Relaxed crystal structures

Zr6Si (I4/mmm), relaxed in r2SCAN:
{"group": "I4/mmm", "cell": {"a": 4.531, "c": 15.676}, "sites": [["Zr", "4e", 0, 0, 0.2489], ["Zr", "8g", 0, 0.5, 0.1077], ["Si", "2a", 0, 0, 0]]}

Zr6Si (Pbcm), relaxed in r2SCAN:
{"group": "Pbcm", "cell": {"a": 5.627, "b": 7.316, "c": 14.901}, "sites": [["Zr", "4c", 0.1803, 0.25, 0], ["Zr", "8e", 0.6217, 0.0919, 0.0837], ["Zr", "8e", 0.1273, 0.9535, 0.1349], ["Zr", "4d", 0.6372, 0.7943, 0.25], ["Si", "4d", 0.1546, 0.6545, 0.25]]}

Zr6Si (Fmmm), relaxed in r2SCAN:
{"group": "Fmmm", "cell": {"a": 9.018, "b": 5.159, "c": 78.728}, "sites": [["Zr", "8g", 0.3331, 0, 0], ["Zr", "16n", 0.3331, 0, 0.0396], ["Zr", "16n", 0.3334, 0, 0.0792], ["Zr", "16n", 0.3338, 0, 0.1189], ["Zr", "16n", 0.3383, 0, 0.1593], ["Zr", "16n", 0.1592, 0, 0.2196], ["Zr", "8i", 0, 0, 0.0198], ["Zr", "8i", 0, 0, 0.0594], ["Zr", "8i", 0, 0, 0.0991], ["Zr", "8i", 0, 0, 0.1385], ["Zr", "8i", 0, 0, 0.1774], ["Zr", "8i", 0.5, 0, 0.2008], ["Zr", "8i", 0.5, 0, 0.2385], ["Si", "16j", 0.25, 0.25, 0.1893], ["Si", "8f", 0.25, 0.25, 0.25]]}

Zr6Si (I4/mcm), relaxed in r2SCAN:
{"group": "I4/mcm", "cell": {"a": 10.996, "c": 5.086}, "sites": [["Zr", "16k", 0.2023, 0.0948, 0], ["Zr", "8h", 0.3984, 0.8984, 0], ["Si", "4a", 0, 0, 0.25]]}

Zr6Si (P21/m), relaxed in r2SCAN:
{"group": "P2_1/m", "cell": {"a": 6.613, "b": 5.23, "c": 35.381, "beta": 90.96}, "sites": [["Zr", "2e", 0.4059, 0.25, 0.9827], ["Zr", "2e", 0.9091, 0.25, 0.0172], ["Zr", "2e", 0.5993, 0.25, 0.0761], ["Zr", "2e", 0.1059, 0.25, 0.1119], ["Zr", "2e", 0.4228, 0.25, 0.1741], ["Zr", "2e", 0.9224, 0.25, 0.2037], ["Zr", "2e", 0.0856, 0.25, 0.9235], ["Zr", "2e", 0.583, 0.25, 0.8883], ["Zr", "2e", 0.8942, 0.25, 0.8289], ["Zr", "2e", 0.3829, 0.25, 0.7987], ["Zr", "2e", 0.5999, 0.25, 0.267], ["Zr", "2e", 0.1045, 0.25, 0.2839], ["Zr", "2e", 0.3714, 0.25, 0.3555], ["Zr", "2e", 0.8479, 0.25, 0.3544], ["Zr", "2e", 0.1192, 0.25, 0.432], ["Zr", "2e", 0.6216, 0.25, 0.4353], ["Zr", "2e", 0.3752, 0.25, 0.5113], ["Zr", "2e", 0.8783, 0.25, 0.5125], ["Zr", "2e", 0.1423, 0.25, 0.5903], ["Zr", "2e", 0.6225, 0.25, 0.5898], ["Zr", "2e", 0.3991, 0.25, 0.6715], ["Zr", "2e", 0.8871, 0.25, 0.6628], ["Zr", "2e", 0.6957, 0.25, 0.7445], ["Zr", "2e", 0.1133, 0.25, 0.7403], ["Si", "4f", 0.2541, 0.0001, 0.0472], ["Si", "4f", 0.7621, 0.0049, 0.14]]}

Zr6Si (C2/m), relaxed in r2SCAN:
{"group": "C2/m", "cell": {"a": 5.419, "b": 9.581, "c": 46.872, "beta": 94.41}, "sites": [["Zr", "4g", 0, 0.3431, 0], ["Zr", "4i", 0.0211, 0, 0.0316], ["Zr", "4i", 0.5448, 0, 0.0674], ["Zr", "8j", 0.5661, 0.3432, 0.0988], ["Zr", "4i", 0.5871, 0, 0.1308], ["Zr", "4i", 0.1126, 0, 0.1694], ["Zr", "8j", 0.1319, 0.3476, 0.1962], ["Zr", "4i", 0.6538, 0, 0.2563], ["Zr", "8j", 0.6399, 0.3447, 0.2415], ["Zr", "4i", 0.0807, 0, 0.3029], ["Zr", "8j", 0.0223, 0.3119, 0.303], ["Zr", "4i", 0.7311, 0, 0.3568], ["Zr", "8j", 0.7369, 0.3322, 0.3608], ["Zr", "4i", 0.1062, 0, 0.4153], ["Zr", "8j", 0.1163, 0.3368, 0.4153], ["Zr", "4i", 0.812, 0, 0.472], ["Zr", "8j", 0.8121, 0.3333, 0.4718], ["Si", "8j", 0.283, 0.25, 0.0494], ["Si", "8j", 0.3487, 0.2501, 0.1479]]}

Zr6Si (P4/nbm), relaxed in r2SCAN:
{"group": "P4/nbm", "origin": 1, "cell": {"a": 6.513, "c": 36.007}, "sites": [["Zr", "8m", 0.1568, 0.6568, 0.0375], ["Zr", "8m", 0.3442, 0.8442, 0.111], ["Zr", "8m", 0.1988, 0.6988, 0.1888], ["Zr", "4g", 0, 0, 0.2504], ["Zr", "4h", 0, 0.5, 0.2555], ["Zr", "8m", 0.2535, 0.7535, 0.3145], ["Zr", "4g", 0, 0, 0.3762], ["Zr", "4h", 0, 0.5, 0.3761], ["Zr", "8m", 0.2534, 0.7534, 0.4382], ["Zr", "2b", 0, 0, 0.5], ["Zr", "2d", 0, 0.5, 0.5], ["Si", "2a", 0, 0, 0], ["Si", "4g", 0, 0, 0.0744], ["Si", "4g", 0, 0, 0.1484]]}

Zr6Si (Cmme), relaxed in r2SCAN:
{"group": "Cmme", "cell": {"a": 5.198, "b": 9.273, "c": 12.659}, "sites": [["Zr", "4g", 0, 0.25, 0.0728], ["Zr", "4g", 0, 0.25, 0.3165], ["Zr", "8m", 0, 0.0891, 0.8164], ["Zr", "8m", 0, 0.0976, 0.577], ["Si", "4a", 0.25, 0, 0]]}

Zr (Fmmm), no spin, relaxed in r2SCAN:
{"group": "Fmmm", "cell": {"a": 9.222, "b": 5.081, "c": 15.936}, "sites": [["Zr", "8g", 0.3308, 0, 0], ["Zr", "8i", 0, 0, 0.0997], ["Zr", "16n", 0.3485, 0, 0.1876]]}
